Relaxed structures from a DFT study of VCp2 adsorbed on α-cristobalite SiO2(101) with 4.9 single silanols per nm²

They can include metastable forms and reference structures, such as a clean host or a free molecule. Learned potentials proposed many of the starting structures, and made any amorphous part.

A slab (C10H26O64Si32V, net moment 3 μB), relaxed in r2SCAN+rVV10 with the first 40 atoms held:
133
Lattice="12.8567 0 0 -2.0524 12.6918 0 0 0 29" pbc="T T F"
H 7.08 2.814 5
H 3.353 5.987 5
H -0.375 9.16 5
H 8.755 12.333 5
H 1.73 0.184 5.474
H 10.859 3.357 5.474
H 7.132 6.53 5.474
H 3.405 9.703 5.474
O 5.86 1.102 6.332
O 2.133 4.275 6.332
O 11.262 7.448 6.332
O 7.535 10.621 6.332
Si 6.589 2.542 6.355
Si 2.862 5.715 6.355
Si -0.866 8.888 6.355
Si 8.264 12.061 6.355
Si 2.254 0.294 6.843
O 9.267 0.518 6.773
Si 11.383 3.467 6.843
O 5.539 3.691 6.773
Si 7.656 6.64 6.843
O 1.812 6.864 6.773
Si 3.929 9.813 6.843
O 10.941 10.037 6.773
O 0 2.816 6.898
O 9.129 5.989 6.898
O 5.402 9.162 6.898
O 1.675 12.335 6.898
Si 5.232 0.017 7.345
O 2.383 1.84 7.29
Si 1.505 3.19 7.345
O 11.512 5.013 7.29
Si 10.634 6.363 7.345
O 7.785 8.186 7.29
Si 6.907 9.536 7.345
O 4.058 11.358 7.29
O 7.806 2.577 7.414
O 4.078 5.75 7.414
O 0.351 8.923 7.414
O 9.48 12.096 7.414
Si 9.102 1.722 7.841
Si 5.38 4.891 7.849
O 10.41 2.67 7.866
O 6.679 5.85 7.863
Si 1.651 8.064 7.856
O 2.952 9.021 7.863
Si 10.778 11.238 7.855
O -0.774 12.191 7.865
O 5.24 0.648 8.83
O 1.538 3.804 8.837
O 10.681 7.014 8.818
O 6.915 10.174 8.83
O 8.862 1.151 9.328
O 5.214 4.29 9.338
O 1.473 7.484 9.354
O 10.571 10.679 9.358
O 9.262 5.302 10.199
Si 4.59 0.407 10.286
O 0.152 2.131 10.315
Si 0.919 3.557 10.303
Si 10.02 6.731 10.254
O 5.464 8.531 10.268
Si 6.266 9.934 10.286
O 1.755 11.681 10.276
O 3.584 1.618 10.643
O -0.117 4.756 10.629
O 8.971 7.908 10.597
O 5.28 11.151 10.666
Si 9.414 1.346 10.83
Si 5.718 4.523 10.86
Si 1.957 7.684 10.89
Si 11.063 10.841 10.894
O 10.872 0.675 10.957
O 7.192 3.909 11.105
O 3.427 7.066 11.133
O -0.319 10.226 11.085
O 9.579 2.899 11.241
O 5.839 6.096 11.188
Si 8.739 4.276 11.345
O 2.066 9.25 11.267
O -1.698 12.389 11.349
O 5.764 0.416 11.397
Si 12.38 1.084 11.375
O 2.082 3.597 11.422
O 11.175 6.752 11.386
Si 4.974 7.447 11.377
O 7.452 9.921 11.392
Si 1.216 10.618 11.382
Si 8.754 9.03 11.742
O 8.385 0.6 11.827
Si 3.422 2.756 11.796
O 4.679 3.768 11.831
Si -0.357 5.895 11.755
O 0.906 6.898 11.839
O 10.034 10.012 11.835
Si 5.051 12.303 11.784
O 12.48 1.823 12.822
O 8.972 4.969 12.805
O 5.202 8.044 12.87
O 1.337 11.268 12.867
H 8.168 11.742 12.984
H 9.887 4.949 13.124
O -0.72 5.189 13.179
H 6.124 8.094 13.156
O 8.414 8.306 13.164
H 2.222 11.354 13.239
O 3.32 2.103 13.27
H 8.729 7.401 13.275
O 4.755 11.696 13.258
H 2.779 1.315 13.372
H -0.296 4.344 13.363
H 12.015 1.395 13.555
H 5.487 11.367 13.792
C 8.508 12.129 13.931
H 9.245 1.222 14.235
H 10.135 10.714 14.495
C 10.051 0.596 14.589
C 9.553 11.593 14.73
H 5.476 9.553 14.941
C 10.784 0.766 15.796
C 5.914 9.973 15.836
V 7.612 11.486 15.897
C 9.688 12.411 15.882
H 4.648 11.772 16.225
H 7.557 8.538 16.298
H 10.632 1.549 16.524
C 5.459 11.128 16.53
C 6.993 9.417 16.573
H 10.394 12.262 16.685
C 7.202 10.223 17.721
C 6.256 11.282 17.693
H 6.162 12.069 18.426
H 7.955 10.064 18.479

A slab (C10H26O64Si32V, net moment 3 μB), relaxed in r2SCAN+rVV10 with the first 40 atoms held:
133
Lattice="12.8567 0 0 -2.0524 12.6918 0 0 0 29" pbc="T T F"
H 7.08 2.814 5
H 3.353 5.987 5
H -0.375 9.16 5
H 8.755 12.333 5
H 1.73 0.184 5.474
H 10.859 3.357 5.474
H 7.132 6.53 5.474
H 3.405 9.703 5.474
O 5.86 1.102 6.332
O 2.133 4.275 6.332
O 11.262 7.448 6.332
O 7.535 10.621 6.332
Si 6.589 2.542 6.355
Si 2.862 5.715 6.355
Si -0.866 8.888 6.355
Si 8.264 12.061 6.355
Si 2.254 0.294 6.843
O 9.267 0.518 6.773
Si 11.383 3.467 6.843
O 5.539 3.691 6.773
Si 7.656 6.64 6.843
O 1.812 6.864 6.773
Si 3.929 9.813 6.843
O 10.941 10.037 6.773
O 0 2.816 6.898
O 9.129 5.989 6.898
O 5.402 9.162 6.898
O 1.675 12.335 6.898
Si 5.232 0.017 7.345
O 2.383 1.84 7.29
Si 1.505 3.19 7.345
O 11.512 5.013 7.29
Si 10.634 6.363 7.345
O 7.785 8.186 7.29
Si 6.907 9.536 7.345
O 4.058 11.358 7.29
O 7.806 2.577 7.414
O 4.078 5.75 7.414
O 0.351 8.923 7.414
O 9.48 12.096 7.414
Si 1.649 8.069 7.838
Si 10.781 11.237 7.85
Si 9.104 1.717 7.854
O 10.407 2.672 7.865
Si 5.378 4.893 7.856
O 6.68 5.847 7.865
O 2.956 9.018 7.865
O -0.775 12.196 7.862
O 5.282 0.667 8.818
O 1.507 3.815 8.837
O 10.655 6.991 8.832
O 6.941 10.149 8.836
O 8.899 1.139 9.349
O 1.418 7.497 9.324
O 10.61 10.641 9.338
O 5.183 4.342 9.365
Si 4.607 0.398 10.249
O 9.193 5.316 10.229
O 1.771 11.674 10.195
O 0.058 2.182 10.296
Si 0.859 3.587 10.298
Si 9.986 6.731 10.274
O 5.497 8.501 10.291
Si 6.303 9.908 10.295
O 3.578 1.595 10.581
O 8.974 7.938 10.628
O 5.279 11.119 10.611
O -0.119 4.814 10.667
Si 1.938 7.713 10.834
Si 9.39 1.33 10.882
Si 5.654 4.519 10.905
Si 11.095 10.862 10.868
O 3.389 7.028 11.008
O 10.857 0.699 11.094
O 7.13 3.916 11.133
O -0.282 10.257 11.114
O 2.117 9.272 11.221
O -1.647 12.433 11.216
O 9.507 2.895 11.264
Si 1.263 10.639 11.34
O 5.755 0.405 11.389
Si 12.393 1.093 11.385
O 2.042 3.575 11.407
Si 8.683 4.276 11.368
O 5.741 6.073 11.351
O 11.128 6.719 11.417
Si 4.905 7.457 11.374
O 7.462 9.927 11.418
Si 3.356 2.696 11.746
O 8.34 0.557 11.843
O 4.619 3.702 11.846
Si -0.357 5.958 11.795
O 0.879 6.999 11.813
Si 8.791 9.068 11.783
O 10.052 10.084 11.817
Si 5.029 12.24 11.75
O 8.89 4.962 12.832
O 5.019 8.218 12.808
O 1.501 11.334 12.8
O 12.531 1.682 12.887
H 2.8 5.486 13.046
H 2.417 11.318 13.115
H 3.292 1.012 13.219
H 0.565 1.838 13.221
O 3.052 1.945 13.16
O 8.584 8.389 13.235
O 4.672 11.509 13.164
H 9.744 4.835 13.261
O -0.595 5.335 13.271
H 8.757 7.447 13.325
H 5.051 10.633 13.301
H 4.903 7.688 13.612
H 0.18 5.187 13.827
H 6.626 5.859 13.806
C 2.582 5.67 14.086
H 2.479 7.901 14.187
C 2.43 6.948 14.694
H 2.484 3.613 14.948
C 6.363 5.858 14.853
C 2.399 4.68 15.092
H 6.171 3.684 15.302
H 6.37 8.028 15.38
C 6.139 4.706 15.649
V 4.224 5.909 15.617
C 6.216 7.003 15.684
C 2.159 6.748 16.072
C 2.14 5.351 16.319
H 1.993 7.524 16.803
C 5.856 5.136 16.972
C 5.901 6.555 16.994
H 1.963 4.878 17.273
H 5.635 4.497 17.814
H 5.729 7.183 17.854

A slab (C10H26O64Si32V, net moment 3 μB), relaxed in r2SCAN+rVV10 with the first 40 atoms held:
133
Lattice="12.8567 0 0 -2.0524 12.6918 0 0 0 29" pbc="T T F"
H 7.08 2.814 5
H 3.353 5.987 5
H -0.375 9.16 5
H 8.755 12.333 5
H 1.73 0.184 5.474
H 10.859 3.357 5.474
H 7.132 6.53 5.474
H 3.405 9.703 5.474
O 5.86 1.102 6.332
O 2.133 4.275 6.332
O 11.262 7.448 6.332
O 7.535 10.621 6.332
Si 6.589 2.542 6.355
Si 2.862 5.715 6.355
Si -0.866 8.888 6.355
Si 8.264 12.061 6.355
Si 2.254 0.294 6.843
O 9.267 0.518 6.773
Si 11.383 3.467 6.843
O 5.539 3.691 6.773
Si 7.656 6.64 6.843
O 1.812 6.864 6.773
Si 3.929 9.813 6.843
O 10.941 10.037 6.773
O 0 2.816 6.898
O 9.129 5.989 6.898
O 5.402 9.162 6.898
O 1.675 12.335 6.898
Si 5.232 0.017 7.345
O 2.383 1.84 7.29
Si 1.505 3.19 7.345
O 11.512 5.013 7.29
Si 10.634 6.363 7.345
O 7.785 8.186 7.29
Si 6.907 9.536 7.345
O 4.058 11.358 7.29
O 7.806 2.577 7.414
O 4.078 5.75 7.414
O 0.351 8.923 7.414
O 9.48 12.096 7.414
Si 1.649 8.069 7.839
Si 9.104 1.717 7.854
O 10.408 2.672 7.865
Si 5.377 4.893 7.855
O 6.68 5.847 7.865
O 2.955 9.018 7.865
Si 10.781 11.237 7.851
O -0.775 12.195 7.862
O 5.275 0.669 8.818
O 1.506 3.821 8.835
O 10.656 6.997 8.829
O 6.94 10.148 8.836
O 1.421 7.493 9.325
O 10.609 10.643 9.34
O 8.901 1.141 9.35
O 5.182 4.338 9.363
O 9.21 5.307 10.22
O 1.791 11.662 10.203
Si 4.613 0.393 10.255
O 0.087 2.167 10.294
Si 0.867 3.583 10.298
Si 9.99 6.728 10.271
O 5.505 8.496 10.295
Si 6.309 9.904 10.297
O 3.577 1.58 10.602
O 8.969 7.925 10.631
O 5.285 11.113 10.618
O -0.127 4.794 10.677
Si 1.944 7.7 10.835
Si 9.4 1.328 10.882
Si 5.664 4.512 10.901
Si 11.1 10.854 10.87
O 3.398 7.02 11.006
O 10.869 0.702 11.085
O 7.141 3.911 11.119
O -0.275 10.252 11.105
O 2.119 9.257 11.229
O -1.644 12.42 11.233
O 9.517 2.892 11.271
O 5.751 6.066 11.346
Si 1.27 10.628 11.343
O 5.769 0.408 11.387
Si 12.406 1.088 11.386
O 2.06 3.588 11.398
Si 8.693 4.274 11.362
O 11.137 6.723 11.408
Si 4.914 7.449 11.374
O 7.472 9.924 11.417
O 8.356 0.549 11.844
Si 3.362 2.699 11.751
O 4.637 3.69 11.846
Si -0.357 5.949 11.796
O 0.891 6.975 11.812
Si 8.796 9.058 11.785
O 10.063 10.066 11.819
Si 5.039 12.239 11.753
O 8.891 4.971 12.822
O 5.03 8.204 12.81
O 1.504 11.319 12.805
O 12.544 1.688 12.885
H 2.768 5.455 13.061
H 2.42 11.303 13.121
H 0.579 1.814 13.226
O 3.039 1.968 13.173
H 9.752 4.867 13.246
O 8.595 8.378 13.239
O 4.678 11.516 13.17
H 3.306 1.045 13.256
O -0.615 5.338 13.273
H 8.702 7.425 13.31
H 5.073 10.649 13.321
H 4.908 7.672 13.611
H 0.151 5.178 13.838
H 6.606 5.825 13.785
C 2.562 5.663 14.099
H 2.514 7.898 14.16
C 2.447 6.955 14.684
C 6.35 5.806 14.833
H 2.414 3.626 14.999
C 2.359 4.698 15.125
H 6.116 3.629 15.233
H 6.411 7.963 15.405
C 6.107 4.642 15.605
V 4.219 5.887 15.615
C 6.236 6.935 15.689
C 2.18 6.788 16.067
C 2.126 5.397 16.34
H 2.037 7.581 16.785
C 5.843 5.049 16.939
C 5.921 6.465 16.992
H 1.944 4.947 17.304
H 5.614 4.396 17.768
H 5.772 7.079 17.867

A slab (C10H26O64Si32V, net moment 3 μB), relaxed in r2SCAN+rVV10 with the first 40 atoms held:
133
Lattice="12.8567 0 0 -2.0524 12.6918 0 0 0 29" pbc="T T F"
H 7.08 2.814 5
H 3.353 5.987 5
H -0.375 9.16 5
H 8.755 12.333 5
H 1.73 0.184 5.474
H 10.859 3.357 5.474
H 7.132 6.53 5.474
H 3.405 9.703 5.474
O 5.86 1.102 6.332
O 2.133 4.275 6.332
O 11.262 7.448 6.332
O 7.535 10.621 6.332
Si 6.589 2.542 6.355
Si 2.862 5.715 6.355
Si -0.866 8.888 6.355
Si 8.264 12.061 6.355
Si 2.254 0.294 6.843
O 9.267 0.518 6.773
Si 11.383 3.467 6.843
O 5.539 3.691 6.773
Si 7.656 6.64 6.843
O 1.812 6.864 6.773
Si 3.929 9.813 6.843
O 10.941 10.037 6.773
O 0 2.816 6.898
O 9.129 5.989 6.898
O 5.402 9.162 6.898
O 1.675 12.335 6.898
Si 5.232 0.017 7.345
O 2.383 1.84 7.29
Si 1.505 3.19 7.345
O 11.512 5.013 7.29
Si 10.634 6.363 7.345
O 7.785 8.186 7.29
Si 6.907 9.536 7.345
O 4.058 11.358 7.29
O 7.806 2.577 7.414
O 4.078 5.75 7.414
O 0.351 8.923 7.414
O 9.48 12.096 7.414
Si 1.646 8.066 7.846
Si 9.106 1.718 7.855
O 10.407 2.675 7.864
Si 5.376 4.893 7.855
O 6.681 5.845 7.865
O 2.955 9.014 7.866
Si 10.782 11.239 7.851
O -0.774 12.196 7.862
O 5.269 0.657 8.823
O 1.536 3.834 8.823
O 10.639 6.994 8.831
O 6.941 10.151 8.835
O 1.397 7.498 9.336
O 8.925 1.142 9.355
O 5.168 4.334 9.358
O 10.612 10.666 9.351
O 0.07 2.159 10.21
O 1.812 11.627 10.218
Si 4.612 0.371 10.262
Si 0.863 3.569 10.258
O 9.207 5.34 10.284
Si 9.992 6.759 10.289
O 5.528 8.475 10.287
Si 6.304 9.897 10.293
O 3.559 1.547 10.605
O -0.152 4.768 10.614
O 8.987 7.97 10.644
O 5.274 11.103 10.614
Si 9.398 1.347 10.893
Si 5.646 4.503 10.897
Si 1.928 7.667 10.852
Si -1.755 10.885 10.879
O 3.399 7.022 10.971
O 10.875 0.746 11.14
O 7.122 3.895 11.103
O -0.284 10.271 11.125
O -1.635 12.454 11.246
O 9.5 2.911 11.275
O 5.738 6.053 11.349
O 2.073 9.217 11.282
O 5.769 0.403 11.391
Si 12.422 1.127 11.361
O 2.027 3.559 11.386
Si 8.658 4.285 11.392
O 11.174 6.767 11.393
Si 4.909 7.441 11.368
O 7.458 9.928 11.421
Si 1.269 10.613 11.368
Si 3.337 2.678 11.741
O 8.355 0.545 11.837
O 4.613 3.666 11.826
Si -0.377 5.894 11.758
O 0.907 6.879 11.831
Si 8.806 9.103 11.798
O 10.055 10.125 11.836
Si 5.04 12.231 11.752
O -0.186 1.827 12.816
O 5.041 8.214 12.795
O 1.506 11.317 12.823
O 8.787 4.936 12.875
H 2.73 5.351 13.049
H 0.727 1.768 13.134
H 2.418 11.288 13.146
O 2.987 1.961 13.164
H 9.678 5.093 13.21
O -0.69 5.184 13.188
O 4.688 11.508 13.17
H 3.318 1.063 13.29
H -0.4 4.271 13.299
O 8.711 8.449 13.272
H 5.077 10.637 13.314
H 8.119 7.702 13.392
H 4.623 7.794 13.56
C 3.162 5.819 13.919
H 4.951 4.556 14.346
H 1.756 7.513 14.298
C 4.335 5.404 14.605
C 2.647 6.972 14.578
H 0.669 3.083 15.141
C 4.546 6.295 15.691
C 3.505 7.266 15.675
C 1.036 3.556 16.039
V 2.561 5.223 16.002
H -0.39 5.245 16.333
H 5.354 6.245 16.405
H 3.382 8.077 16.377
H 2.813 2.312 16.557
C 0.47 4.69 16.677
C 2.165 3.142 16.793
C 1.25 4.977 17.828
C 2.297 4.02 17.9
H 1.078 5.783 18.525
H 3.061 3.971 18.661

The free adsorbate (C10H10V, net moment 3 μB), relaxed in r2SCAN+rVV10:
21
C10H10V
V -0.007 -0.002 -0.011
C 0.366 1.797 -1.339
C 0.866 0.645 -2.001
C 1.912 0.103 -1.21
C 2.058 0.92 -0.058
C 1.103 1.967 -0.139
H -0.435 2.431 -1.686
H 0.512 0.249 -2.941
H 2.492 -0.778 -1.439
H 2.769 0.768 0.74
H 0.958 2.752 0.587
C -0.631 -2.074 0.658
C -1.696 -1.51 -0.093
C -2.159 -0.36 0.598
C -1.381 -0.213 1.776
C -0.437 -1.273 1.813
H -0.067 -2.956 0.396
H -2.083 -1.889 -1.026
H -2.96 0.29 0.284
H -1.486 0.57 2.511
H 0.304 -1.437 2.581
